Relaxed structures: KLuO2

Shear strain was applied to KLuO2 between [1-100] and [11-20]. The strain is the decrease of the right angle between them, in hundredths of a radian. Indices refer to the conventional cell of the ordered crystal (P63/mmc). Only the atoms relaxed in the strained cells.

KLuO2 (P63/mmc), relaxed in AM05 (VASP):
{"group": "P6_3/mmc", "cell": {"a": 3.368, "c": 12.381}, "sites": [["K", "2c", "1/3", "2/3", 0.25], ["Lu", "2a", 0, 0, 0], ["O", "4f", "1/3", "2/3", 0.5921]]}

KLuO2 (P63/mmc), +2.25% shear strain between [1-100] and [11-20], relaxed in HSE06 (our DFT code):
{"group": "P2_1/m", "cell": {"a": 3.35, "b": 12.407, "c": 3.383, "beta": 119.03}, "sites": [["K", "2e", 0.3329, 0.75, 0.6684], ["Lu", "2a", 0, 0, 0], ["O", "4f", 0.3335, 0.0918, 0.6652]]}

KLuO2 (P63/mmc), +2.25% shear strain between [1-100] and [11-20], relaxed in PBEsol (our DFT code):
{"group": "P2_1/m", "cell": {"a": 3.321, "b": 12.291, "c": 3.354, "beta": 119.03}, "sites": [["K", "2e", 0.333, 0.75, 0.6693], ["Lu", "2a", 0, 0, 0], ["O", "4f", 0.3335, 0.0926, 0.6648]]}

KLuO2 (P63/mmc), +2.25% shear strain between [1-100] and [11-20], relaxed in r2SCAN (our DFT code):
{"group": "P2_1/m", "cell": {"a": 3.335, "b": 12.378, "c": 3.368, "beta": 119.03}, "sites": [["K", "2e", 0.333, 0.75, 0.6695], ["Lu", "2a", 0, 0, 0], ["O", "4f", 0.3335, 0.0921, 0.665]]}

KLuO2 (P63/mmc), +4.5% shear strain between [1-100] and [11-20], relaxed in HSE06 (our DFT code):
{"group": "P2_1/m", "cell": {"a": 3.317, "b": 12.407, "c": 3.384, "beta": 118.05}, "sites": [["K", "2e", 0.3318, 0.75, 0.6698], ["Lu", "2a", 0, 0, 0], ["O", "4f", 0.334, 0.0918, 0.6639]]}

KLuO2 (P63/mmc), +4.5% shear strain between [1-100] and [11-20], relaxed in PBEsol (our DFT code):
{"group": "P2_1/m", "cell": {"a": 3.289, "b": 12.291, "c": 3.354, "beta": 118.05}, "sites": [["K", "2e", 0.3319, 0.75, 0.6715], ["Lu", "2a", 0, 0, 0], ["O", "4f", 0.3339, 0.0926, 0.6631]]}

KLuO2 (P63/mmc), +4.5% shear strain between [1-100] and [11-20], relaxed in r2SCAN (our DFT code):
{"group": "P2_1/m", "cell": {"a": 3.302, "b": 12.378, "c": 3.368, "beta": 118.05}, "sites": [["K", "2e", 0.3319, 0.75, 0.6719], ["Lu", "2a", 0, 0, 0], ["O", "4f", 0.3339, 0.0922, 0.6634]]}

KLuO2 (P63/mmc), +6.75% shear strain between [1-100] and [11-20], relaxed in HSE06 (our DFT code):
{"group": "P2_1/m", "cell": {"a": 3.285, "b": 12.407, "c": 3.385, "beta": 117.07}, "sites": [["K", "2e", 0.33, 0.75, 0.6709], ["Lu", "2a", 0, 0, 0], ["O", "4f", 0.3347, 0.0919, 0.6628]]}
